Relaxed structures: amorphous Fe64P22Co8Si6

A learned potential made each cell by melting and quenching, and DFT then relaxed it at 0 K.

A cell of the glass, with its volume free (8 Co, 64 Fe, 22 P and 6 Si atoms), relaxed in r2SCAN:
100
Lattice="10.5161 0 0 0 10.5161 0 0 0 10.5161" pbc="T T T"
Si 3.527 3.633 0.023
Si 10.006 4.14 0.115
Fe 10.413 6.419 0.126
Si 6.452 6.019 0.179
Fe 4.084 5.867 0.282
P 1.145 8.213 0.434
Fe 3.465 8.351 0.465
P 0.829 1.127 0.788
P 7.502 9.411 0.94
Fe 5.588 3.863 1.099
Fe 7.949 4.545 1.122
P 7.111 2.34 1.22
Fe 5.721 7.959 1.169
Fe 1.441 3.199 1.322
Fe 1.844 5.542 1.364
Fe 3.67 1.743 1.467
Fe 9.428 2.244 1.501
Fe 8.284 7.213 1.567
Fe 9.776 10.177 1.576
Fe 5.154 10.321 1.693
Fe 2.237 9.695 2.123
P 3.74 6.712 2.253
Fe 0.134 7.721 2.325
Co 10.174 4.904 2.422
Fe 7.495 0.605 2.487
Fe 3.792 4.315 2.558
Fe 5.899 5.979 2.645
Fe 1.2 1.281 2.99
P 8.164 5.479 3.096
Fe 5.511 2.064 3.191
Fe 4.42 8.444 3.344
P 3.049 2.376 3.44
Fe 8.101 3.174 3.405
P 10.344 2.937 3.6
Fe 8.513 9.163 3.594
P 0.27 9.558 3.555
P 6.766 7.751 3.694
Co 3.672 0.278 3.784
P 0.997 6.202 3.809
Fe 1.727 4.092 3.882
Fe 9.499 0.881 4.135
Fe 2.175 8.199 4.311
Fe 6.063 9.824 4.347
P 5.329 4.591 4.363
Fe 9.375 6.981 4.358
Fe 3.304 5.892 4.495
P 7.316 1.268 4.612
Fe 10.257 4.725 5.082
Fe 7.235 5.578 5.093
Fe 1.498 10.48 5.1
Fe 3.891 3.152 5.362
Fe 5.2 7.298 5.376
Co 6.556 3.127 5.465
Fe 1.074 2.369 5.636
Co 7.617 8.033 5.761
Fe 10.088 9.02 5.92
Fe 3.917 9.457 5.886
Fe 5.523 0.909 6.05
P 8.499 3.889 5.974
P 3.187 1.171 6.098
Fe 0.872 6.609 6.179
Fe 7.945 10.343 6.273
P 10.047 0.873 6.382
Fe 2.18 4.542 6.532
Fe 4.952 5.031 6.648
P 1.801 8.715 6.608
Fe 3.285 7.011 6.751
Fe 9.023 6.354 6.903
P 6.575 6.615 7.249
Fe 5.831 8.986 7.31
Fe 8.314 2.038 7.473
Fe 1.534 0.319 7.581
Si 5.781 2.742 7.609
Co 7.285 4.551 7.573
Fe 9.998 3.975 7.662
P 8.624 8.589 7.766
P 1.362 2.671 7.941
Fe 4.259 0.664 8.105
Co 3.589 3.16 8.128
Si 6.728 0.495 8.287
Fe 0.434 8.219 8.323
P 0.281 5.93 8.436
Fe 9.568 0.081 8.507
Si 3.515 5.347 8.497
Fe 3.228 8.977 8.475
Fe 4.937 7.236 8.946
Fe 5.59 4.414 9.22
Fe 8.484 5.77 9.367
Co 2.173 6.892 9.421
Co 10.315 2.112 9.496
Fe 1.535 4.343 9.496
Fe 7.207 7.946 9.487
Fe 7.919 3.175 9.582
Fe 2.397 1.781 9.751
Fe 5.556 9.659 9.811
Fe 1.299 10.093 9.877
Fe 5.303 1.92 10.014
Fe 9.431 8.708 10.164
Fe 8.016 0.77 10.291
P 3.608 0.052 10.355

A cell of the glass, with its volume free (8 Co, 64 Fe, 22 P and 6 Si atoms), relaxed in r2SCAN:
100
Lattice="10.4989 0 0 0 10.4989 0 0 0 10.4989" pbc="T T T"
Fe 3.098 8.329 0.146
Si 10.418 9.234 0.115
Co 6.743 1.966 0.151
Fe 1.835 10.383 0.459
Fe 4.385 0.278 0.831
Fe 6.796 7.28 0.774
Fe 4.533 2.763 0.923
P 1.986 6.35 0.913
Fe 6.989 10.029 0.939
Fe 2.111 3.903 0.981
P 5.052 8.54 1.331
Fe 10.248 5.236 1.384
Fe 4.089 5.328 1.494
Fe 9.157 7.7 1.455
P 8.397 1.511 1.69
P 6.412 5.318 1.662
Fe 10.215 2.765 1.775
Co 2.07 1.727 2.004
Fe 7.95 3.739 1.996
Fe 0.947 8.127 2.045
Fe 10.394 10.458 2.116
Fe 6.273 1.7 2.539
Fe 3.261 7.685 2.493
Si 7.295 8.41 2.699
P 4.023 1.395 2.867
Fe 1.734 5.53 2.981
Fe 5.493 6.956 3.003
Fe 7.975 6.149 3.134
Fe 5.294 9.852 3.184
Fe 8.193 10.418 3.172
P 10.251 6.483 3.332
Fe 2.581 9.973 3.295
P 1.209 3.344 3.411
Fe 3.482 3.659 3.382
Fe 5.878 4.083 3.524
Co 9.726 4.295 3.847
Fe 10.22 1.518 3.942
Fe 9.376 8.366 3.966
P 3.588 6.014 4.077
P 0.546 9.823 4.347
Fe 7.926 2.38 4.541
P 6.674 0.42 4.626
Fe 5.14 2.053 4.726
Fe 1.622 7.514 4.662
Fe 2.472 1.774 4.841
Fe 4.099 8.208 4.796
P 7.715 4.702 4.868
Fe 6.741 8.519 4.907
Fe 5.55 5.825 5.169
Si 4.352 10.449 5.301
Fe 1.833 4.908 5.393
Fe 8.64 10.255 5.546
Fe 9.866 6.12 5.587
Fe 0.394 3.047 5.696
Si 4.069 3.901 5.888
P 8.594 7.949 6.013
Fe 2.322 9.602 6.029
Co 0.416 0.627 6.193
Fe 6.337 3.514 6.32
Co 0.108 8.687 6.265
P 8.997 1.753 6.508
P 5.474 7.572 6.533
Fe 8.774 3.921 6.638
Fe 3.325 6.553 6.561
Fe 7.348 6.177 6.703
Fe 6.482 0.69 6.848
Fe 4.112 1.586 6.957
P 1.914 1.842 7.199
P 0.22 4.592 7.353
Fe 1.074 6.588 7.417
Co 4.446 9.332 7.363
Fe 7.123 8.735 7.498
Fe 2.504 4.062 7.637
Fe 5.081 5.38 7.868
Fe 9.154 10.354 7.896
Fe 10.464 2.441 8.216
P 7.413 4.446 8.307
Fe 9.164 6.223 8.286
Fe 2.132 8.543 8.316
Fe 7.737 2.152 8.423
P 10.317 8.383 8.358
Fe 5.293 2.98 8.478
Fe 0.996 0.178 8.621
P 4.196 7.456 8.691
Co 5.266 0.714 9.046
Si 6.734 6.81 9.001
P 3.314 10.283 9.159
P 7.309 10.487 9.18
Fe 2.653 6.021 9.296
Fe 2.958 2.086 9.444
Fe 0.616 4.586 9.644
Fe 5.632 8.866 9.638
P 3.875 4.245 9.728
Fe 8.413 8.473 9.665
Fe 0.298 7 10.083
Fe 8.978 3.329 10.209
Fe 6.241 4.402 10.196
Fe 9.297 0.761 10.276
Si 0.785 2.069 10.391
Co 8.422 5.689 10.465

A cell of the glass, with its volume free (8 Co, 64 Fe, 22 P and 6 Si atoms), relaxed in r2SCAN:
100
Lattice="10.5305 0 0 0 10.5305 0 0 0 10.5305" pbc="T T T"
P 0.837 0.28 0.002
Fe 4.477 1.422 0.001
Si 4.706 9.657 0.025
Si 1.829 4.178 0.076
P 3.872 6.14 0.056
Fe 6.784 0.635 0.202
Fe 8.068 6.38 0.345
Fe 8.589 2.88 0.367
Fe 2.172 2.028 0.684
Fe 6.823 8.733 0.827
P 1.793 7.899 1.02
P 9.104 8.29 1.029
Fe 4.225 3.905 1.126
Fe 2.712 10.113 1.401
P 6.06 6.768 1.58
Fe 4.139 8.004 1.579
Fe 6.707 4.649 1.655
Fe 2.5 5.754 1.747
Fe 0.317 9.351 1.691
Fe 10.511 1.393 1.794
P 8.994 4.87 1.787
P 8.275 1.132 1.869
Fe 0.504 3.778 1.944
Fe 6.253 2.236 1.975
P 3.831 1.638 2.094
Co 5.283 10.484 2.118
Fe 10.449 6.611 2.182
Fe 8.11 9.612 2.651
Fe 8.626 3.005 2.978
Fe 8.043 7.113 2.981
Co 2.025 1.564 3.259
P 5.322 3.799 3.265
Fe 4.587 6 3.325
Fe 2.007 7.726 3.311
Fe 5.89 8.465 3.341
Fe 3.023 3.841 3.464
P 1.289 10.09 3.565
P 1.401 5.394 3.658
Fe 3.596 9.966 3.799
Si 0.13 2.579 4.011
Fe 7.275 4.93 3.976
P 6.419 0.162 4.103
Fe 4.63 1.683 4.098
Fe 9.693 4.927 4.14
Fe 8.713 0.841 4.27
Fe 10.029 8.95 4.304
P 4.035 7.878 4.614
Fe 6.819 2.491 4.673
Fe 0.45 6.786 5.16
Fe 7.754 8.944 5.163
Si 2.704 2.123 5.319
P 8.577 6.735 5.293
Fe 6.117 6.965 5.251
Fe 0.655 0.787 5.448
Fe 2.992 5.978 5.443
Fe 5.163 4.415 5.455
Fe 1.989 8.739 5.477
Co 5.237 9.613 5.653
Fe 9.046 3.004 5.772
Fe 1.172 4.209 5.772
Fe 7.481 4.969 6.312
P 9.361 10.328 6.314
Fe 7.126 0.525 6.447
Co 4.788 2.172 6.466
Co 3.164 0.16 6.611
P 6.94 2.784 6.869
Fe 9.733 8.053 6.925
Si 3.344 4.087 6.955
Fe 9.843 5.289 6.998
Fe 4.117 7.913 7.024
Co 1.995 2.225 7.445
Fe 6.838 8.447 7.376
P 5.835 6.294 7.48
Fe 1.569 6.909 7.451
P 10.437 2.982 7.588
P 2.034 9.155 7.685
Co 5.621 4.168 7.897
Fe 0.317 0.192 8.072
Fe 8.755 1.473 8.177
Fe 5.007 9.955 8.178
P 3.928 1.508 8.344
Fe 1.417 4.599 8.329
Fe 3.715 5.946 8.348
Co 6.142 1.661 8.54
Fe 7.911 6.158 8.538
Fe 8.139 3.769 8.664
P 7.353 10.273 8.703
P 10.151 6.731 8.839
Fe 2.633 0.067 9.287
Fe 3.739 3.538 9.305
Fe 8.53 8.391 9.286
Fe 5.67 7.672 9.459
Fe 3.159 8.195 9.458
Fe 0.591 8.733 9.554
Fe 0.165 2.383 9.795
Fe 5.874 5.339 9.947
Fe 1.546 6.364 9.991
Fe 9.954 4.815 10.051
Si 6.194 3.095 10.261
Fe 9.11 10.522 10.399

A cell of the glass, with its volume free (8 Co, 64 Fe, 22 P and 6 Si atoms), relaxed in r2SCAN:
100
Lattice="10.519 0 0 0 10.519 0 0 0 10.519" pbc="T T T"
Fe 1.369 5.356 0.039
Fe 9.258 5.971 0.049
Fe 2.687 9.807 0.002
Fe 3.692 1.837 0.311
P 10.135 3.897 0.409
Fe 6.461 4.79 0.414
P 1.544 7.788 0.584
Fe 8.837 8.199 0.931
Fe 6.105 0.827 1.015
Fe 1.752 3.088 0.957
Fe 0.377 9.701 1.015
P 5.504 2.939 1.172
Fe 3.776 8.001 1.161
Fe 10.078 1.813 1.319
Fe 6.165 8.855 1.301
Fe 3.974 4.604 1.492
Si 1.98 0.865 1.748
P 7.648 6.497 1.704
Fe 8.411 10.39 1.697
Fe 8.459 4.401 1.903
Co 5.528 6.545 2.033
Fe 4.161 10.334 2.047
Fe 0.403 6.762 2.168
P 1.908 4.855 2.304
Fe 7.377 2.344 2.504
Fe 2.058 8.925 2.722
Fe 4.008 2.16 2.852
Si 9.893 8.781 3.002
Fe 5.873 4.146 3.108
Fe 3.061 6.647 3.129
Co 0.233 0.357 3.188
Fe 6.654 0.117 3.33
Fe 1.57 2.69 3.434
Fe 7.496 8.292 3.372
Fe 4.862 8.56 3.542
P 8.797 1.034 3.679
Co 9.714 2.975 3.666
P 9.489 5.214 3.684
Fe 7.368 5.964 3.96
P 4.986 6.087 4.061
Fe 2.483 0.299 4.178
Fe 3.611 4.22 4.241
Fe 1.042 5.176 4.227
P 4.703 0.431 4.257
P 1.471 7.33 4.546
Si 7.686 3.704 4.622
Fe 9.744 7.218 4.589
Fe 5.662 2.443 5.068
Fe 8.947 9.74 5.072
Fe 0.285 1.483 5.391
Fe 3.234 8.603 5.406
Fe 0.817 9.367 5.407
Fe 3.128 2.195 5.494
Fe 5.79 7.391 5.613
Fe 6.43 9.73 5.576
Fe 8.16 1.499 5.817
Fe 5.908 4.898 5.847
Fe 3.247 6.08 5.815
Fe 9.863 3.812 5.948
P 1.863 4.074 5.902
P 8.018 6.959 5.917
Fe 4.286 0.277 6.356
Fe 0.297 5.931 6.445
P 2.055 0.553 6.698
Co 9.741 8.162 7.022
Fe 7.574 3.56 7.097
Fe 4.115 3.712 7.141
P 4.805 8.659 7.141
P 5.828 1.875 7.231
Si 1.726 7.689 7.182
P 8.208 9.921 7.249
Fe 1.388 2.557 7.422
Fe 10.392 0.171 7.475
P 9.68 2.357 7.677
Fe 7.016 8.056 7.68
Fe 4.653 6.315 7.821
Fe 2.169 5.249 7.935
Fe 8.51 5.873 7.898
Fe 2.809 9.459 8.085
Fe 5.912 10.354 8.124
Fe 7.897 1.277 8.276
Fe 3.709 1.438 8.463
P 6.322 4.826 8.527
Fe 10.349 4.29 8.571
Si 0.281 6.566 8.783
Si 8.926 8.068 9.154
Co 0.674 8.796 9.177
P 2.315 3.276 9.286
Fe 5.884 2.602 9.4
Fe 2.76 7.175 9.372
Co 4.985 8.375 9.371
Fe 1.3 1.045 9.635
Fe 8.245 3.577 9.595
Co 4.117 4.501 9.561
Fe 6.975 6.872 9.834
Fe 9.529 10.478 9.802
Co 7.282 9.602 9.887
P 4.779 10.443 10.071
P 4.737 6.43 10.437
P 7.942 1.436 10.503
